Relaxed structures from a DFT study of Zn on Rh's site at the coherent twin boundary on (111) in Rh (Fm-3m)

They can include metastable forms and reference structures, such as a clean host or a free molecule. Learned potentials proposed many of the starting structures, and made any amorphous part.

A guest at one site (Rh191Zn), relaxed in r2SCAN:
192
Lattice="8.0634 -4.6554 0 0 9.3109 0 0 0 35.1183" pbc="T T T"
Rh 4.031 -2.328 -0.002
Rh 6.72 -2.327 -0.002
Rh 2.688 0.001 -0.001
Rh 5.377 -0.001 0
Rh 1.345 2.327 -0.001
Rh 4.031 2.327 -0.001
Rh 6.719 2.328 -0.002
Rh 0 4.655 -0.002
Rh 2.688 4.657 0
Rh 5.376 4.655 -0.002
Rh 8.062 4.655 0
Rh 1.344 6.983 -0.002
Rh 5.376 -3.104 2.193
Rh 1.343 -0.775 2.191
Rh 4.032 -0.775 2.191
Rh 6.722 -0.777 2.2
Rh 0 1.551 2.191
Rh 2.688 1.552 2.198
Rh 5.375 1.551 2.191
Rh 1.345 3.88 2.191
Rh 4.031 3.88 2.191
Rh 6.717 3.878 2.2
Rh 0 6.207 2.193
Rh 2.688 6.21 2.2
Rh 6.722 -3.876 4.392
Rh 5.372 -1.552 4.392
Rh 8.059 -1.549 4.383
Rh 1.345 0.776 4.393
Rh 4.031 0.776 4.393
Rh 6.717 0.779 4.392
Rh 2.688 3.103 4.393
Rh 5.38 3.106 4.383
Rh 1.342 5.428 4.392
Rh 4.033 5.428 4.392
Rh 0.004 7.759 4.392
Rh 2.688 7.753 4.383
Rh 6.721 -2.325 6.58
Rh 0.006 0.003 6.581
Rh 2.688 0 6.579
Rh 5.37 0.003 6.581
Rh 8.062 -0.003 6.58
Rh 1.344 2.328 6.579
Rh 4.031 2.328 6.579
Rh 6.718 2.33 6.58
Rh 2.688 4.649 6.581
Rh 5.377 4.653 6.58
Rh 1.347 6.983 6.58
Rh 4.029 6.983 6.58
Rh 5.376 -3.104 8.777
Rh 1.339 -0.772 8.777
Rh 4.037 -0.772 8.777
Rh 6.72 -0.776 8.777
Rh 0.001 1.545 8.777
Rh 5.375 1.545 8.777
Zn 2.688 1.552 8.777
Rh 1.35 3.882 8.777
Rh 4.026 3.882 8.777
Rh 6.719 3.879 8.777
Rh 0 6.207 8.777
Rh 2.688 6.208 8.777
Rh 6.721 -2.325 10.975
Rh 0.006 0.003 10.974
Rh 2.688 0 10.975
Rh 5.37 0.003 10.974
Rh 8.062 -0.003 10.975
Rh 1.344 2.328 10.975
Rh 4.031 2.328 10.975
Rh 6.718 2.33 10.975
Rh 2.688 4.649 10.974
Rh 5.377 4.653 10.975
Rh 1.347 6.983 10.975
Rh 4.029 6.983 10.975
Rh 6.722 -3.876 13.163
Rh 5.372 -1.552 13.163
Rh 8.059 -1.549 13.171
Rh 1.345 0.776 13.162
Rh 4.031 0.776 13.162
Rh 6.717 0.779 13.163
Rh 2.688 3.103 13.162
Rh 5.38 3.106 13.171
Rh 1.342 5.428 13.163
Rh 4.033 5.428 13.163
Rh 0.004 7.759 13.163
Rh 2.688 7.753 13.171
Rh 5.376 -3.104 15.362
Rh 1.343 -0.775 15.363
Rh 4.032 -0.775 15.363
Rh 6.722 -0.777 15.355
Rh 0 1.551 15.363
Rh 2.688 1.552 15.356
Rh 5.375 1.551 15.363
Rh 1.345 3.88 15.363
Rh 4.031 3.88 15.363
Rh 6.717 3.878 15.355
Rh 0 6.207 15.362
Rh 2.688 6.21 15.355
Rh 4.031 -2.328 17.556
Rh 6.72 -2.327 17.556
Rh 2.688 0.001 17.556
Rh 5.377 -0.001 17.555
Rh 1.345 2.327 17.556
Rh 4.031 2.327 17.556
Rh 6.719 2.328 17.556
Rh 0 4.655 17.556
Rh 2.688 4.657 17.555
Rh 5.376 4.655 17.556
Rh 8.062 4.655 17.555
Rh 1.344 6.983 17.556
Rh 6.719 -3.88 19.751
Rh 2.688 -1.552 19.751
Rh 5.376 -1.552 19.751
Rh 1.345 0.776 19.753
Rh 4.031 0.776 19.753
Rh 6.72 0.776 19.751
Rh 0 3.104 19.751
Rh 2.688 3.103 19.753
Rh 5.376 3.104 19.751
Rh 1.344 5.431 19.751
Rh 4.032 5.431 19.751
Rh 0 7.759 19.751
Rh 5.376 -3.104 21.948
Rh 1.344 -0.776 21.949
Rh 4.032 -0.776 21.949
Rh 6.719 -0.776 21.947
Rh 0 1.552 21.949
Rh 2.688 1.552 21.949
Rh 5.376 1.552 21.949
Rh 1.344 3.88 21.949
Rh 4.032 3.88 21.949
Rh 6.72 3.88 21.947
Rh 0 6.207 21.948
Rh 2.688 6.207 21.947
Rh 4.032 -2.328 24.136
Rh 6.72 -2.328 24.136
Rh 0 0 24.136
Rh 2.688 0 24.136
Rh 5.376 0 24.136
Rh 1.344 2.328 24.136
Rh 4.031 2.328 24.136
Rh 6.719 2.328 24.136
Rh 0 4.655 24.136
Rh 2.688 4.656 24.136
Rh 5.376 4.655 24.136
Rh 1.344 6.983 24.136
Rh 6.719 -3.879 26.336
Rh 2.688 -1.552 26.336
Rh 5.375 -1.552 26.336
Rh 1.344 0.776 26.336
Rh 4.032 0.776 26.336
Rh 6.72 0.776 26.336
Rh 0 3.104 26.336
Rh 2.688 3.103 26.336
Rh 5.376 3.104 26.336
Rh 1.343 5.431 26.336
Rh 4.032 5.431 26.336
Rh 0 7.759 26.336
Rh 4.032 -2.328 28.537
Rh 6.72 -2.328 28.537
Rh 0 0 28.536
Rh 2.688 0 28.537
Rh 5.376 0 28.536
Rh 1.344 2.328 28.537
Rh 4.031 2.328 28.537
Rh 6.719 2.328 28.537
Rh 0 4.655 28.537
Rh 2.688 4.656 28.536
Rh 5.376 4.655 28.537
Rh 1.344 6.983 28.537
Rh 5.376 -3.104 30.725
Rh 1.344 -0.776 30.724
Rh 4.032 -0.776 30.724
Rh 6.719 -0.776 30.726
Rh 0 1.552 30.724
Rh 2.688 1.552 30.724
Rh 5.376 1.552 30.724
Rh 1.344 3.88 30.724
Rh 4.032 3.88 30.724
Rh 6.72 3.88 30.726
Rh 0 6.207 30.725
Rh 2.688 6.207 30.726
Rh 6.719 -3.88 32.922
Rh 2.688 -1.552 32.922
Rh 5.376 -1.552 32.922
Rh 1.345 0.776 32.92
Rh 4.031 0.776 32.92
Rh 6.72 0.776 32.922
Rh 0 3.104 32.922
Rh 2.688 3.103 32.92
Rh 5.376 3.104 32.922
Rh 1.344 5.431 32.922
Rh 4.032 5.431 32.922
Rh 0 7.759 32.922

A guest at one site (Rh191Zn), relaxed in r2SCAN:
192
Lattice="8.0634 -4.6554 0 0 9.3109 0 0 0 35.1183" pbc="T T T"
Rh 4.035 -2.329 0.006
Rh 0 0 0
Rh 5.376 0 -0.003
Rh 4.029 2.326 0.006
Rh 0 4.659 0.006
Rh 2.688 4.655 -0.003
Rh 5.372 -3.102 2.187
Rh 1.342 -0.775 2.193
Rh 4.029 -0.772 2.196
Rh 6.718 -0.78 2.196
Rh 0 1.55 2.193
Rh 2.691 1.554 2.187
Rh 5.38 1.553 2.196
Rh 1.345 3.875 2.196
Rh 4.035 3.883 2.196
Rh 6.721 3.88 2.193
Rh 0 6.203 2.187
Rh 2.683 6.208 2.196
Rh 6.717 -3.878 4.384
Rh 5.372 -1.553 4.392
Rh 2.682 -1.549 4.396
Rh 1.346 0.777 4.384
Rh 4.032 0.779 4.392
Rh 6.722 0.774 4.392
Rh 0 3.097 4.396
Rh 2.691 3.102 4.392
Rh 5.381 3.107 4.396
Rh 1.341 5.429 4.392
Rh 4.031 5.435 4.392
Rh 0 7.757 4.384
Rh 4.032 -2.328 6.58
Rh 6.723 -2.335 6.579
Zn 0 0 6.579
Rh 2.68 0 6.579
Rh 5.376 0 6.578
Rh 1.34 2.32 6.579
Rh 4.032 2.328 6.58
Rh 6.724 2.335 6.579
Rh 0 4.655 6.58
Rh 2.688 4.655 6.578
Rh 5.384 4.656 6.579
Rh 1.339 6.99 6.579
Rh 5.377 -3.104 8.773
Rh 1.344 -0.776 8.779
Rh 4.031 -0.778 8.777
Rh 6.722 -0.776 8.777
Rh 0 1.552 8.779
Rh 2.687 1.551 8.773
Rh 5.374 1.554 8.777
Rh 1.341 3.88 8.777
Rh 4.033 3.877 8.777
Rh 6.72 3.88 8.779
Rh 0 6.209 8.773
Rh 2.689 6.209 8.777
Rh 4.032 -2.328 10.978
Rh 6.719 -2.327 10.978
Rh 0 0 10.961
Rh 2.689 0.001 10.978
Rh 5.376 0 10.977
Rh 1.345 2.328 10.978
Rh 4.031 2.327 10.978
Rh 6.72 2.327 10.978
Rh 0 4.656 10.978
Rh 2.688 4.655 10.977
Rh 5.375 4.656 10.978
Rh 1.344 6.982 10.978
Rh 6.721 -3.88 13.164
Rh 2.687 -1.552 13.166
Rh 5.376 -1.552 13.163
Rh 1.343 0.775 13.164
Rh 4.031 0.775 13.163
Rh 6.719 0.777 13.163
Rh 0 3.103 13.166
Rh 2.687 3.103 13.163
Rh 5.376 3.104 13.166
Rh 1.344 5.432 13.163
Rh 4.032 5.431 13.163
Rh 0 7.76 13.164
Rh 5.376 -3.104 15.36
Rh 1.344 -0.776 15.361
Rh 4.032 -0.776 15.361
Rh 6.719 -0.776 15.361
Rh 0 1.551 15.361
Rh 2.688 1.552 15.36
Rh 5.376 1.552 15.361
Rh 1.344 3.88 15.361
Rh 4.032 3.88 15.361
Rh 6.72 3.88 15.361
Rh 0 6.207 15.36
Rh 2.688 6.207 15.361
Rh 4.032 -2.328 17.555
Rh 6.72 -2.328 17.557
Rh 0 0 17.556
Rh 2.688 0 17.557
Rh 5.376 0 17.555
Rh 1.344 2.328 17.557
Rh 4.031 2.328 17.555
Rh 6.72 2.328 17.557
Rh 0 4.656 17.555
Rh 2.688 4.655 17.555
Rh 5.376 4.655 17.557
Rh 1.344 6.983 17.557
Rh 6.719 -3.879 19.752
Rh 2.688 -1.552 19.752
Rh 5.376 -1.552 19.751
Rh 1.344 0.776 19.752
Rh 4.032 0.776 19.751
Rh 6.719 0.776 19.751
Rh 0 3.103 19.752
Rh 2.688 3.104 19.751
Rh 5.376 3.104 19.752
Rh 1.344 5.431 19.751
Rh 4.032 5.431 19.751
Rh 0 7.759 19.752
Rh 5.376 -3.104 21.948
Rh 1.344 -0.776 21.949
Rh 4.032 -0.776 21.948
Rh 6.72 -0.776 21.948
Rh 0 1.552 21.949
Rh 2.688 1.552 21.948
Rh 5.376 1.552 21.948
Rh 1.344 3.88 21.948
Rh 4.032 3.879 21.948
Rh 6.719 3.879 21.949
Rh 0 6.207 21.948
Rh 2.688 6.207 21.948
Rh 4.032 -2.328 24.136
Rh 6.719 -2.328 24.136
Rh 0 0 24.136
Rh 2.688 0 24.136
Rh 5.376 0 24.136
Rh 1.344 2.328 24.136
Rh 4.032 2.328 24.136
Rh 6.72 2.328 24.136
Rh 0 4.655 24.136
Rh 2.688 4.655 24.136
Rh 5.376 4.656 24.136
Rh 1.344 6.983 24.136
Rh 6.72 -3.88 26.337
Rh 2.688 -1.552 26.336
Rh 5.376 -1.552 26.337
Rh 1.344 0.776 26.337
Rh 4.032 0.776 26.337
Rh 6.719 0.776 26.337
Rh 0 3.104 26.336
Rh 2.688 3.104 26.337
Rh 5.376 3.104 26.336
Rh 1.344 5.431 26.337
Rh 4.032 5.431 26.337
Rh 0 7.759 26.337
Rh 4.031 -2.327 28.538
Rh 6.719 -2.327 28.536
Rh 0 0 28.537
Rh 2.688 0 28.536
Rh 5.376 0 28.537
Rh 1.344 2.328 28.536
Rh 4.032 2.328 28.538
Rh 6.719 2.327 28.536
Rh 0 4.655 28.538
Rh 2.688 4.655 28.537
Rh 5.375 4.656 28.536
Rh 1.344 6.983 28.536
Rh 5.376 -3.104 30.725
Rh 1.343 -0.776 30.722
Rh 4.032 -0.776 30.726
Rh 6.72 -0.776 30.726
Rh 0 1.551 30.722
Rh 2.687 1.552 30.725
Rh 5.376 1.552 30.726
Rh 1.344 3.879 30.726
Rh 4.032 3.88 30.726
Rh 6.72 3.88 30.722
Rh 0 6.208 30.725
Rh 2.688 6.207 30.726
Rh 6.72 -3.88 32.921
Rh 2.688 -1.552 32.922
Rh 5.375 -1.552 32.921
Rh 1.343 0.776 32.921
Rh 4.032 0.776 32.921
Rh 6.72 0.776 32.921
Rh 0 3.104 32.922
Rh 2.688 3.103 32.921
Rh 5.375 3.103 32.922
Rh 1.343 5.431 32.921
Rh 4.032 5.432 32.921
Rh 0 7.76 32.921
Rh 6.72 -2.327 35.114
Rh 2.688 -0.001 35.114
Rh 1.343 2.329 35.114
Rh 6.718 2.328 35.114
Rh 5.375 4.654 35.114
Rh 1.345 6.983 35.114

A guest at one site (Rh191Zn), relaxed in r2SCAN:
192
Lattice="8.0634 -4.6554 0 0 9.3109 0 0 0 35.1183" pbc="T T T"
Rh 0.001 0.001 -0.003
Rh 2.686 0.001 -0.003
Rh 5.373 0.004 0
Rh 8.062 -0.004 0
Rh 1.344 2.326 -0.003
Rh 6.724 2.328 0
Rh 2.689 4.651 0
Rh 5.379 4.659 0
Rh 4.027 6.984 0
Rh 5.375 -3.099 2.195
Rh 8.062 -3.103 2.187
Rh 4.026 -0.773 2.199
Rh 6.716 -0.778 2.195
Rh 2.689 1.553 2.187
Rh 5.376 1.556 2.195
Rh 1.344 3.873 2.199
Rh 4.036 3.878 2.195
Rh 6.725 3.883 2.199
Rh 0.003 6.205 2.195
Rh 2.684 6.205 2.195
Rh 1.344 8.533 2.187
Rh 6.725 -3.879 4.39
Rh 5.375 -1.552 4.39
Rh 2.685 -1.547 4.39
Zn 1.344 0.776 4.382
Rh 4.026 0.776 4.39
Rh 6.72 0.776 4.39
Rh 0.003 3.099 4.39
Rh 2.685 3.099 4.39
Rh 5.376 3.104 4.39
Rh 1.344 5.431 4.39
Rh 4.032 5.431 4.39
Rh 0.003 7.764 4.39
Rh 4.035 -2.325 6.575
Rh 6.724 -2.33 6.571
Rh 0.003 0.002 6.581
Rh 2.685 0.002 6.581
Rh 5.375 -0.004 6.575
Rh 1.344 2.324 6.581
Rh 4.027 2.325 6.571
Rh 6.716 2.33 6.575
Rh 0.004 4.657 6.575
Rh 2.684 4.657 6.575
Rh 5.376 4.651 6.575
Rh 1.344 6.989 6.571
Rh 1.344 -0.777 8.78
Rh 4.031 -0.775 8.785
Rh 6.722 -0.776 8.775
Rh 5.374 1.549 8.775
Rh -0.001 1.552 8.78
Rh 2.689 1.552 8.78
Rh 8.062 1.555 8.775
Rh 1.344 3.879 8.785
Rh 4.029 3.879 8.775
Rh 6.72 3.88 8.785
Rh 2.689 6.21 8.775
Rh 5.377 6.205 8.775
Rh 4.033 -2.327 10.976
Rh 6.719 -2.327 10.978
Rh 0 0 10.979
Rh 2.688 0 10.979
Rh 5.376 -0.001 10.976
Rh 1.344 2.327 10.979
Rh 4.032 2.328 10.978
Rh 6.718 2.328 10.976
Rh 0.001 4.656 10.976
Rh 2.687 4.656 10.976
Rh 5.375 4.654 10.976
Rh 1.344 6.982 10.978
Rh 6.719 -3.879 13.165
Rh 2.688 -1.552 13.165
Rh 5.375 -1.552 13.164
Rh 1.344 0.776 13.165
Rh 4.032 0.776 13.165
Rh 6.72 0.776 13.163
Rh 0 3.104 13.165
Rh 2.688 3.104 13.165
Rh 5.376 3.104 13.164
Rh 1.344 5.431 13.164
Rh 4.032 5.431 13.163
Rh 0 7.759 13.165
Rh 5.376 -3.103 15.361
Rh 1.344 -0.776 15.362
Rh 4.032 -0.776 15.361
Rh 6.72 -0.776 15.361
Rh 0 1.552 15.362
Rh 2.688 1.552 15.362
Rh 5.375 1.552 15.361
Rh 1.344 3.88 15.361
Rh 4.032 3.879 15.361
Rh 6.719 3.879 15.361
Rh 0 6.207 15.361
Rh 2.687 6.207 15.361
Rh 4.032 -2.328 17.557
Rh 6.72 -2.328 17.557
Rh 0 0 17.557
Rh 2.688 0 17.557
Rh 5.376 0 17.557
Rh 1.344 2.328 17.557
Rh 4.032 2.328 17.557
Rh 6.719 2.328 17.557
Rh 0 4.656 17.557
Rh 2.688 4.656 17.557
Rh 5.376 4.655 17.557
Rh 1.344 6.983 17.557
Rh 6.72 -3.88 19.752
Rh 2.688 -1.552 19.752
Rh 5.375 -1.552 19.752
Rh 1.344 0.776 19.753
Rh 4.032 0.776 19.752
Rh 6.72 0.776 19.752
Rh 0 3.104 19.752
Rh 2.688 3.104 19.752
Rh 5.376 3.104 19.752
Rh 1.344 5.431 19.752
Rh 4.032 5.431 19.752
Rh 0 7.759 19.752
Rh 5.376 -3.104 21.949
Rh 1.344 -0.776 21.949
Rh 4.032 -0.776 21.949
Rh 6.72 -0.776 21.949
Rh 0 1.552 21.949
Rh 2.688 1.552 21.949
Rh 5.376 1.552 21.949
Rh 1.344 3.88 21.949
Rh 4.032 3.879 21.949
Rh 6.719 3.879 21.949
Rh 0 6.207 21.949
Rh 2.688 6.207 21.949
Rh 4.032 -2.328 24.137
Rh 6.719 -2.328 24.136
Rh 0 0 24.136
Rh 2.688 0 24.136
Rh 5.376 0 24.137
Rh 1.344 2.328 24.136
Rh 4.032 2.328 24.136
Rh 6.719 2.328 24.137
Rh 0 4.656 24.137
Rh 2.688 4.656 24.137
Rh 5.375 4.655 24.137
Rh 1.344 6.983 24.136
Rh 6.719 -3.879 26.336
Rh 2.688 -1.552 26.336
Rh 5.375 -1.552 26.338
Rh 1.344 0.776 26.336
Rh 4.032 0.776 26.336
Rh 6.72 0.776 26.337
Rh 0 3.104 26.336
Rh 2.688 3.104 26.336
Rh 5.376 3.104 26.338
Rh 1.344 5.431 26.338
Rh 4.032 5.431 26.337
Rh 0 7.759 26.336
Rh 4.032 -2.328 28.538
Rh 6.72 -2.328 28.537
Rh 0.001 0 28.535
Rh 2.687 0 28.535
Rh 5.376 0 28.538
Rh 1.344 2.327 28.535
Rh 4.032 2.328 28.537
Rh 6.719 2.328 28.538
Rh 0 4.656 28.538
Rh 2.688 4.656 28.538
Rh 5.376 4.655 28.538
Rh 1.344 6.983 28.537
Rh 5.376 -3.103 30.725
Rh 1.344 -0.776 30.724
Rh 4.032 -0.776 30.725
Rh 6.719 -0.776 30.725
Rh 0 1.552 30.724
Rh 2.687 1.552 30.724
Rh 5.376 1.552 30.725
Rh 1.344 3.88 30.725
Rh 4.032 3.879 30.725
Rh 6.719 3.879 30.725
Rh 0 6.207 30.725
Rh 2.687 6.207 30.725
Rh 2.689 -1.552 32.918
Rh 5.378 -1.553 32.927
Rh 1.344 0.776 32.923
Rh 4.032 0.775 32.918
Rh 6.72 0.776 32.92
Rh 0.001 3.105 32.918
Rh 2.687 3.105 32.918
Rh 5.373 3.102 32.927
Rh 8.062 3.104 32.918
Rh 1.344 5.434 32.927
Rh 4.032 5.431 32.92
Rh 6.719 5.43 32.918
Rh 6.717 -2.326 35.11
Rh 4.035 2.329 35.11
Rh 1.344 6.98 35.11

A guest at one site (Rh191Zn), relaxed in r2SCAN:
192
Lattice="8.0634 -4.6554 0 0 9.3109 0 0 0 35.1183" pbc="T T T"
Rh 6.719 -2.324 -0.001
Rh 0.006 0.003 0.004
Rh 5.37 0.003 0.004
Rh 8.06 -0.002 -0.001
Rh 6.72 2.332 -0.001
Rh 2.688 4.649 0.004
Rh 5.379 4.654 -0.001
Rh 1.347 6.981 -0.001
Rh 4.028 6.981 -0.001
Rh 5.376 -3.104 2.193
Rh 1.346 -0.771 2.193
Rh 4.029 -0.771 2.193
Rh 6.72 -0.776 2.193
Rh 0.005 1.552 2.193
Zn 2.688 1.552 2.192
Rh 5.37 1.552 2.193
Rh 1.347 3.875 2.193
Rh 4.029 3.875 2.193
Rh 6.719 3.879 2.193
Rh 0 6.207 2.193
Rh 2.688 6.207 2.193
Rh 5.379 -1.55 4.388
Rh 2.688 -1.545 4.384
Rh 1.342 0.775 4.394
Rh 4.033 0.775 4.394
Rh 6.72 0.772 4.388
Rh 0.006 3.1 4.384
Rh 2.688 3.106 4.394
Rh 5.37 3.1 4.384
Rh 8.06 3.105 4.388
Rh 1.347 5.433 4.388
Rh 4.029 5.433 4.388
Rh 6.719 5.427 4.388
Rh 4.033 -2.323 6.575
Rh 6.723 -2.331 6.575
Rh 2.688 0.002 6.577
Rh 5.38 -0.002 6.583
Rh 1.346 2.326 6.577
Rh 4.03 2.326 6.577
Rh 6.716 2.324 6.575
Rh 0.005 4.654 6.575
Rh 2.688 4.66 6.583
Rh 5.371 4.654 6.575
Rh 8.059 4.653 6.583
Rh 1.342 6.988 6.575
Rh 5.376 -3.104 8.779
Rh 1.345 -0.776 8.78
Rh 4.031 -0.776 8.78
Rh 6.716 -0.774 8.77
Rh 0 1.553 8.78
Rh 2.688 1.552 8.775
Rh 5.376 1.553 8.78
Rh 1.343 3.879 8.78
Rh 4.032 3.879 8.78
Rh 6.723 3.882 8.77
Rh 0 6.207 8.779
Rh 2.688 6.203 8.77
Rh 6.719 -2.326 10.977
Rh 0 0 10.978
Rh 2.688 0 10.978
Rh 5.375 0 10.978
Rh 8.062 0 10.977
Rh 1.344 2.328 10.978
Rh 4.032 2.328 10.978
Rh 6.72 2.329 10.977
Rh 2.688 4.655 10.978
Rh 5.377 4.655 10.977
Rh 1.345 6.982 10.977
Rh 4.031 6.982 10.977
Rh 6.719 -3.88 13.165
Rh 2.688 -1.552 13.164
Rh 5.376 -1.552 13.165
Rh 1.344 0.776 13.165
Rh 4.032 0.776 13.165
Rh 6.72 0.776 13.165
Rh 0 3.104 13.164
Rh 2.688 3.104 13.165
Rh 5.376 3.104 13.164
Rh 1.344 5.431 13.165
Rh 4.032 5.431 13.165
Rh 0 7.759 13.165
Rh 5.376 -3.104 15.363
Rh 1.344 -0.776 15.361
Rh 4.032 -0.776 15.361
Rh 6.719 -0.776 15.36
Rh 0 1.552 15.361
Rh 2.688 1.552 15.361
Rh 5.376 1.552 15.361
Rh 1.344 3.879 15.361
Rh 4.032 3.879 15.361
Rh 6.72 3.88 15.36
Rh 0 6.207 15.363
Rh 2.688 6.207 15.36
Rh 4.032 -2.328 17.557
Rh 6.72 -2.328 17.557
Rh 0 0 17.557
Rh 2.688 0 17.557
Rh 5.376 0 17.557
Rh 1.344 2.328 17.557
Rh 4.032 2.328 17.557
Rh 6.719 2.328 17.557
Rh 0 4.655 17.557
Rh 2.688 4.656 17.557
Rh 5.376 4.655 17.557
Rh 1.344 6.983 17.557
Rh 6.72 -3.88 19.752
Rh 2.688 -1.552 19.752
Rh 5.376 -1.552 19.752
Rh 1.344 0.776 19.752
Rh 4.032 0.776 19.752
Rh 6.719 0.776 19.752
Rh 0 3.104 19.752
Rh 2.688 3.104 19.752
Rh 5.376 3.104 19.752
Rh 1.344 5.431 19.752
Rh 4.032 5.431 19.752
Rh 0 7.759 19.752
Rh 5.376 -3.104 21.949
Rh 1.344 -0.776 21.949
Rh 4.032 -0.776 21.949
Rh 6.719 -0.776 21.949
Rh 0 1.552 21.949
Rh 2.688 1.552 21.948
Rh 5.376 1.552 21.949
Rh 1.344 3.88 21.949
Rh 4.032 3.88 21.949
Rh 6.72 3.88 21.949
Rh 0 6.207 21.949
Rh 2.688 6.207 21.949
Rh 4.032 -2.328 24.137
Rh 6.72 -2.328 24.137
Rh 0 0 24.136
Rh 2.688 0 24.136
Rh 5.376 0 24.136
Rh 1.344 2.328 24.136
Rh 4.032 2.328 24.136
Rh 6.719 2.328 24.137
Rh 0 4.655 24.137
Rh 2.688 4.655 24.136
Rh 5.376 4.655 24.137
Rh 1.344 6.983 24.137
Rh 6.719 -3.879 26.337
Rh 2.688 -1.551 26.337
Rh 5.375 -1.552 26.337
Rh 1.344 0.776 26.335
Rh 4.031 0.776 26.335
Rh 6.72 0.776 26.337
Rh 0 3.103 26.337
Rh 2.688 3.103 26.335
Rh 5.375 3.103 26.337
Rh 1.344 5.431 26.337
Rh 4.032 5.431 26.337
Rh 0 7.759 26.337
Rh 4.031 -2.328 28.537
Rh 6.72 -2.327 28.537
Rh 2.688 0.001 28.537
Rh 5.377 -0.001 28.538
Rh 1.344 2.327 28.537
Rh 4.031 2.327 28.537
Rh 6.72 2.328 28.537
Rh 0 4.655 28.537
Rh 2.688 4.657 28.538
Rh 5.376 4.655 28.537
Rh 8.062 4.655 28.538
Rh 1.344 6.983 28.537
Rh 5.376 -3.104 30.723
Rh 1.343 -0.776 30.721
Rh 4.033 -0.776 30.721
Rh 6.723 -0.778 30.731
Rh -0.001 1.551 30.721
Rh 2.688 1.552 30.726
Rh 5.376 1.551 30.721
Rh 1.345 3.881 30.721
Rh 4.031 3.881 30.721
Rh 6.717 3.878 30.731
Rh 0 6.207 30.723
Rh 2.688 6.211 30.731
Rh 6.723 -3.876 32.922
Rh 5.371 -1.551 32.922
Rh 8.061 -1.55 32.915
Rh 1.345 0.777 32.92
Rh 4.03 0.777 32.92
Rh 6.716 0.78 32.922
Rh 2.688 3.102 32.92
Rh 5.379 3.105 32.915
Rh 1.342 5.427 32.922
Rh 4.033 5.427 32.922
Rh 0.005 7.76 32.922
Rh 2.688 7.756 32.915
Rh 2.688 -0.001 35.111
Rh 1.343 2.328 35.111
Rh 4.033 2.328 35.111
